Relaxed point defects in VTa3N4 (P-6m2)

Each is one defect in a periodic cell, named by the atoms that it adds and removes. Nearby atoms may have rearranged, and its site needn't be the most stable one. Unless it was free, the lattice is the bulk crystal's, which may come from another functional.

Cu in place of one Ta atom (CuN48Ta35V12), relaxed in r2SCAN:
96
Lattice="-8.6976 -5.0216 0 8.6976 -5.0216 0 0 0 11.2827" pbc="T T T"
V -1.438 -7.523 0.003
V 1.438 -7.523 0.003
V -5.796 -5.036 0.003
V -2.899 -5.022 0.002
V 0 -5.013 0.002
V 2.899 -5.022 0.002
V 5.796 -5.036 0.003
V -4.356 -2.515 0.002
V -1.464 -2.506 0.003
V 1.464 -2.506 0.003
V 4.356 -2.515 0.002
V 0 0 0.063
N 0 -8.278 1.258
N -4.341 -5.857 1.32
N -1.455 -5.853 1.32
N 1.455 -5.853 1.32
N 4.341 -5.857 1.32
N -5.817 -3.359 1.321
N -2.901 -3.355 1.32
N 2.901 -3.355 1.32
N 5.817 -3.359 1.321
N 0 -3.326 1.321
N -1.528 -0.882 1.258
N 1.528 -0.882 1.258
Ta -1.418 -7.546 2.741
Ta 1.418 -7.546 2.741
Ta -5.826 -5.042 2.741
Ta -2.899 -5.022 2.742
Ta 0 -5.01 2.743
Ta 2.899 -5.022 2.742
Ta 5.826 -5.042 2.741
Ta -4.359 -2.517 2.743
Ta -1.454 -2.476 2.741
Ta 1.454 -2.476 2.741
Ta 4.359 -2.517 2.743
Cu 0 0 2.689
N 0 -8.281 4.241
N -4.343 -5.858 4.188
N -1.453 -5.853 4.188
N 1.453 -5.853 4.188
N 4.343 -5.858 4.188
N -5.812 -3.355 4.186
N -2.902 -3.353 4.188
N 2.902 -3.353 4.188
N 5.812 -3.355 4.186
N 0 -3.332 4.186
N -1.526 -0.881 4.241
N 1.526 -0.881 4.241
Ta -1.444 -7.526 5.64
Ta 1.444 -7.526 5.64
Ta -5.795 -5.029 5.64
Ta -2.899 -5.022 5.64
Ta 0 -5.015 5.642
Ta 2.899 -5.022 5.64
Ta 5.795 -5.029 5.64
Ta -4.354 -2.514 5.642
Ta -1.458 -2.51 5.64
Ta 1.458 -2.51 5.64
Ta 4.354 -2.514 5.642
Ta 0 0 5.562
N 0 -8.38 7.074
N -4.349 -5.86 7.09
N -1.449 -5.858 7.09
N 1.449 -5.858 7.09
N 4.349 -5.86 7.09
N -5.8 -3.349 7.092
N -2.9 -3.347 7.09
N 0 -3.346 7.092
N 2.9 -3.347 7.09
N 5.8 -3.349 7.092
N -1.44 -0.831 7.074
N 1.44 -0.831 7.074
Ta -1.449 -7.535 8.541
Ta 1.449 -7.535 8.541
Ta -5.801 -5.02 8.541
Ta -2.899 -5.022 8.543
Ta 0 -5.021 8.543
Ta 2.899 -5.022 8.543
Ta 5.801 -5.02 8.541
Ta -4.349 -2.511 8.543
Ta -1.447 -2.509 8.541
Ta 1.447 -2.509 8.541
Ta 4.349 -2.511 8.543
Ta 0 0 8.535
N 0 -8.379 9.979
N -4.349 -5.859 9.977
N -1.449 -5.859 9.977
N 1.449 -5.859 9.977
N 4.349 -5.859 9.977
N -5.801 -3.349 9.974
N -2.899 -3.347 9.977
N 0 -3.344 9.974
N 2.899 -3.347 9.977
N 5.801 -3.349 9.974
N -1.441 -0.832 9.979
N 1.441 -0.832 9.979

Cu in place of one V atom (CuN48Ta36V11, net moment 2.3 μB), relaxed in r2SCAN:
96
Lattice="-8.6976 -5.0216 0 8.6976 -5.0216 0 0 0 11.2827" pbc="T T T"
V -1.442 -7.494 0
V 1.442 -7.494 0
V -5.769 -5.047 0
V -2.899 -5.022 0
V 0 -5.009 0
V 2.899 -5.022 0
V 5.769 -5.047 0
V -4.359 -2.517 0
V -1.486 -2.523 0
V 1.486 -2.523 0
V 4.359 -2.517 0
Cu 0 0 0
N -4.335 -5.863 1.309
N 4.335 -5.863 1.309
N -1.452 -5.844 1.309
N 1.452 -5.844 1.309
N -5.804 -3.351 1.304
N -2.91 -3.357 1.309
N 2.91 -3.357 1.309
N 5.804 -3.351 1.304
N 0 -3.341 1.304
N 0 -8.264 1.361
N -1.541 -0.89 1.361
N 1.541 -0.89 1.361
Ta -1.443 -7.523 2.744
Ta 1.443 -7.523 2.744
Ta -5.794 -5.032 2.744
Ta -2.899 -5.022 2.744
Ta 0 -5.013 2.744
Ta 2.899 -5.022 2.744
Ta 5.794 -5.032 2.744
Ta -4.356 -2.515 2.744
Ta -1.461 -2.51 2.744
Ta 1.461 -2.51 2.744
Ta 4.356 -2.515 2.744
Ta 0 0 2.678
N 0 -8.377 4.185
N -4.348 -5.86 4.198
N -1.448 -5.857 4.198
N 1.448 -5.857 4.198
N 4.348 -5.86 4.198
N -5.8 -3.349 4.199
N -2.901 -3.347 4.198
N 0 -3.346 4.199
N 2.901 -3.347 4.198
N 5.8 -3.349 4.199
N -1.443 -0.833 4.185
N 1.443 -0.833 4.185
Ta -1.449 -7.535 5.641
Ta 1.449 -7.535 5.641
Ta -5.801 -5.021 5.641
Ta -2.899 -5.022 5.641
Ta 0 -5.021 5.641
Ta 2.899 -5.022 5.641
Ta 5.801 -5.021 5.641
Ta -4.35 -2.511 5.641
Ta -1.448 -2.509 5.641
Ta 1.448 -2.509 5.641
Ta 4.35 -2.511 5.641
Ta 0 0 5.641
N 0 -8.377 7.098
N -4.348 -5.86 7.084
N -1.448 -5.857 7.084
N 1.448 -5.857 7.084
N 4.348 -5.86 7.084
N -5.8 -3.349 7.084
N -2.901 -3.347 7.084
N 0 -3.346 7.084
N 2.901 -3.347 7.084
N 5.8 -3.349 7.084
N -1.443 -0.833 7.098
N 1.443 -0.833 7.098
Ta -1.443 -7.523 8.539
Ta 1.443 -7.523 8.539
Ta -5.794 -5.032 8.539
Ta -2.899 -5.022 8.538
Ta 0 -5.013 8.539
Ta 2.899 -5.022 8.538
Ta 5.794 -5.032 8.539
Ta -4.356 -2.515 8.539
Ta -1.461 -2.51 8.539
Ta 1.461 -2.51 8.539
Ta 4.356 -2.515 8.539
Ta 0 0 8.605
N 0 -8.264 9.922
N -1.541 -0.89 9.922
N 1.541 -0.89 9.922
N -4.335 -5.863 9.974
N 4.335 -5.863 9.974
N -1.452 -5.844 9.974
N 1.452 -5.844 9.974
N -5.804 -3.351 9.978
N -2.91 -3.357 9.974
N 2.91 -3.357 9.974
N 5.804 -3.351 9.978
N 0 -3.341 9.978

Cu in place of one N atom (CuN47Ta36V12, net moment 2.1 μB), relaxed in r2SCAN:
96
Lattice="-8.6976 -5.0216 0 8.6976 -5.0216 0 0 0 11.2827" pbc="T T T"
V -5.79 -5.024 0.008
V -2.928 -4.985 0.006
V 0.002 -5.013 0.008
V 2.934 -4.985 0.006
V 5.796 -5.023 0.008
V -1.462 -2.554 0.006
V 1.467 -2.554 0.006
V -4.299 -2.5 0.006
V 4.305 -2.5 0.006
Cu 0.003 -8.367 0.861
N -4.368 -5.844 1.321
N -1.498 -5.821 1.324
N 1.504 -5.822 1.325
N 4.374 -5.844 1.321
N 0.002 -3.372 1.321
N -5.739 -3.319 1.325
N -2.897 -3.346 1.324
N 2.902 -3.346 1.324
N 5.745 -3.32 1.324
N -1.452 -0.898 1.324
N 1.457 -0.898 1.324
Ta -5.802 -5.017 2.748
Ta 0.002 -5.027 2.748
Ta 5.807 -5.016 2.748
Ta -4.357 -7.524 2.756
Ta -1.474 -7.515 2.751
Ta 1.48 -7.515 2.751
Ta -2.908 -5.014 2.756
Ta 2.913 -5.014 2.756
Ta -4.335 -2.503 2.756
Ta -1.447 -2.522 2.756
Ta 1.452 -2.522 2.756
Ta 0.003 -0.03 2.751
N 0.003 -8.368 4.205
N -4.352 -5.854 4.207
N -1.451 -5.852 4.208
N 1.456 -5.852 4.208
N 4.357 -5.854 4.207
N 0.003 -3.353 4.207
N -5.79 -3.346 4.208
N -2.897 -3.346 4.207
N 2.902 -3.346 4.207
N 5.795 -3.346 4.208
N -1.45 -0.841 4.208
N 1.455 -0.841 4.208
Ta 0.003 -10.04 5.65
Ta -4.347 -7.53 5.649
Ta -1.445 -7.532 5.65
Ta -5.797 -5.019 5.649
Ta -2.898 -5.02 5.649
Ta 0.003 -5.022 5.649
Ta 2.903 -5.02 5.649
Ta 5.802 -5.019 5.649
Ta -4.346 -2.508 5.649
Ta -1.446 -2.51 5.649
Ta 1.451 -2.511 5.649
Ta 1.45 -7.532 5.65
N -2.897 -8.367 7.093
N 0.002 -8.368 7.108
N -7.246 -5.858 7.093
N -4.349 -5.855 7.09
N -1.448 -5.857 7.093
N 1.453 -5.857 7.094
N 4.354 -5.855 7.09
N -5.795 -3.346 7.094
N -2.897 -3.346 7.09
N 0.003 -3.349 7.09
N 2.902 -3.346 7.09
N -1.447 -0.836 7.093
Ta -4.351 -7.529 8.538
Ta -5.794 -5.021 8.543
Ta -2.9 -5.016 8.538
Ta 0.003 -5.018 8.543
Ta 2.905 -5.016 8.538
Ta 5.799 -5.021 8.543
Ta -4.341 -2.508 8.538
Ta -1.448 -2.514 8.538
Ta 1.454 -2.514 8.538
Ta 0.003 -10.039 8.56
Ta -1.444 -7.532 8.56
Ta 1.449 -7.532 8.56
N 0.003 -8.368 10.037
N -4.359 -5.849 9.973
N -1.469 -5.817 9.957
N 1.474 -5.816 9.957
N 4.365 -5.849 9.973
N 0.003 -3.361 9.973
N -5.75 -3.348 9.957
N -2.897 -3.346 9.967
N 2.902 -3.346 9.967
N 5.755 -3.348 9.957
N -1.471 -0.875 9.957
N 1.476 -0.875 9.957
V -1.737 -7.364 11.244
V 1.743 -7.363 11.244
V 0.002 -0.333 11.244
